Relaxed structures: Pnma LaYO3(100) on Fm-3m Ar(110)

3 cells of LaYO3(100) on 8 of Ar(110), with [01-1] along [001]; the film is strained by +1.9% and −0.4% in the plane and −0.5% along its normal. The learned potential PET-MAD placed the film on the substrate, for up to three pairs of terminations. DFT then relaxed up to 6 Å on each side of the interface, with the rest of the substrate held and the rest of the film rigid, and the same atoms of each slab alone.

The strained slab of Pnma LaYO3(100) alone (36 La, 108 O and 36 Y atoms), relaxed in r2SCAN+rVV10:
180
Lattice="0 10.3529 0 -14.6413 0 0 0 0 30.24" pbc="T T F"
O -14.107 2.387 6.788
O -6.609 2.639 6.785
O -4.35 5.837 6.793
O -11.489 6.091 6.786
O -9.23 9.287 6.794
O -1.729 9.545 6.791
O -3.139 2.586 7.212
O -8.019 6.036 7.213
O -12.901 9.488 7.212
La -8.502 1.202 7.457
La -13.383 4.654 7.454
La -3.624 8.105 7.457
Y -12.43 1.26 7.624
Y -4.987 1.433 7.621
Y -2.67 4.712 7.624
Y -9.868 4.885 7.622
Y -7.55 8.162 7.625
Y -0.108 8.336 7.622
La -1.311 1.297 7.719
La -6.196 4.74 7.72
La -11.077 8.193 7.719
O -11.522 3.337 7.81
O -1.761 6.788 7.807
O -6.641 10.238 7.807
O -10.494 0.762 8.767
O -8.745 3.229 8.764
O -0.732 4.208 8.764
O -13.626 6.679 8.764
O -5.613 7.662 8.767
O -3.87 10.13 8.767
O -13.427 1.448 9.498
O -5.499 2.316 9.492
O -3.658 4.902 9.503
O -10.379 5.763 9.495
O -8.538 8.353 9.503
O -0.619 9.206 9.499
O -1.879 1.696 10.177
O -6.759 5.147 10.178
O -11.64 8.597 10.177
La -10.9 2.899 10.253
La -1.141 6.351 10.253
La -6.022 9.799 10.253
Y -7.358 2.998 10.567
Y -0.051 2.977 10.564
Y -12.239 6.448 10.567
Y -4.931 6.427 10.564
Y -9.812 9.879 10.564
Y -2.478 9.899 10.567
O -7.963 0.823 10.814
O -12.842 4.272 10.815
O -3.082 7.724 10.815
La -3.738 3.006 10.908
La -8.619 6.457 10.908
La -13.501 9.907 10.908
O -4.296 0.115 11.745
O -9.177 3.566 11.745
O -14.057 7.016 11.745
O -10.941 1.049 11.752
O -1.18 4.5 11.752
O -6.06 7.95 11.752
O -14.05 1.836 12.447
O -6.054 2.774 12.443
O -4.289 5.287 12.447
O -10.935 6.225 12.443
O -9.169 8.738 12.447
O -1.174 9.676 12.443
La -8.623 1.286 13.324
O -3.04 2.518 13.251
La -13.503 4.737 13.324
O -7.921 5.969 13.251
La -3.742 8.188 13.324
O -12.801 9.42 13.251
Y -12.214 1.24 13.612
Y -4.894 1.242 13.613
Y -9.774 4.692 13.613
Y -2.454 4.69 13.612
Y -7.334 8.141 13.612
Y -0.013 8.143 13.613
La -1.161 1.197 13.894
La -6.042 4.648 13.894
La -10.922 8.099 13.894
O -11.626 3.414 13.971
O -1.865 6.865 13.971
O -6.746 10.316 13.971
O -10.372 0.644 14.768
O -8.598 3.16 14.77
O -0.611 4.096 14.768
O -13.478 6.611 14.77
O -5.492 7.546 14.768
O -3.718 10.062 14.77
O -13.496 1.432 15.463
O -5.495 2.366 15.477
O -3.735 4.883 15.463
O -10.375 5.817 15.477
O -8.616 8.334 15.463
O -0.614 9.268 15.477
O -1.863 1.69 16.272
O -6.744 5.141 16.272
O -11.624 8.592 16.272
La -10.921 2.924 16.351
La -1.161 6.374 16.351
La -6.041 9.825 16.351
Y -7.333 2.967 16.632
Y -0.013 2.968 16.63
Y -12.213 6.418 16.632
Y -4.894 6.419 16.63
Y -9.774 9.87 16.63
Y -2.453 9.869 16.632
La -3.746 3.015 16.918
La -8.626 6.466 16.918
La -13.507 9.917 16.918
O -7.919 0.793 16.995
O -12.8 4.244 16.995
O -3.039 7.695 16.995
O -4.296 0.115 17.791
O -10.941 1.049 17.797
O -9.177 3.566 17.791
O -1.18 4.5 17.797
O -14.057 7.016 17.791
O -6.06 7.95 17.797
O -14.05 1.836 18.492
O -6.054 2.774 18.488
O -4.289 5.287 18.492
O -10.935 6.225 18.488
O -9.169 8.738 18.492
O -1.174 9.676 18.488
La -8.614 1.273 19.331
La -13.495 4.724 19.331
La -3.734 8.175 19.331
O -3.078 2.542 19.399
O -7.958 5.993 19.399
O -12.839 9.444 19.399
Y -12.237 1.265 19.682
Y -4.929 1.25 19.682
Y -9.809 4.701 19.682
Y -2.476 4.716 19.682
Y -7.356 8.167 19.682
Y -0.048 8.152 19.682
La -1.131 1.17 19.989
La -6.011 4.621 19.989
La -10.892 8.072 19.989
O -11.638 3.418 20.082
O -1.877 6.869 20.082
O -6.758 10.32 20.082
O -10.362 0.569 20.73
O -8.547 3.155 20.737
O -0.601 4.02 20.73
O -13.428 6.606 20.737
O -5.482 7.471 20.73
O -3.667 10.057 20.737
O -13.633 1.486 21.48
O -5.602 2.492 21.481
O -3.872 4.937 21.48
O -10.482 5.943 21.481
O -8.752 8.388 21.48
O -0.721 9.394 21.481
O -1.774 1.619 22.395
O -6.654 5.07 22.395
O -11.534 8.521 22.395
La -11.075 3.027 22.546
La -1.315 6.478 22.546
La -6.195 9.929 22.546
Y -7.551 2.992 22.61
Y -0.112 3.156 22.612
Y -12.431 6.443 22.61
Y -4.992 6.607 22.612
Y -2.671 9.894 22.61
Y -9.872 10.058 22.612
La -3.623 2.93 22.801
La -8.504 6.381 22.801
La -13.384 9.832 22.801
O -8.014 0.856 23.021
O -12.894 4.307 23.021
O -3.133 7.758 23.021
O -4.345 0.677 23.465
O -11.502 0.908 23.461
O -9.226 4.128 23.465
O -1.741 4.359 23.461
O -14.106 7.579 23.465
O -6.621 7.811 23.461
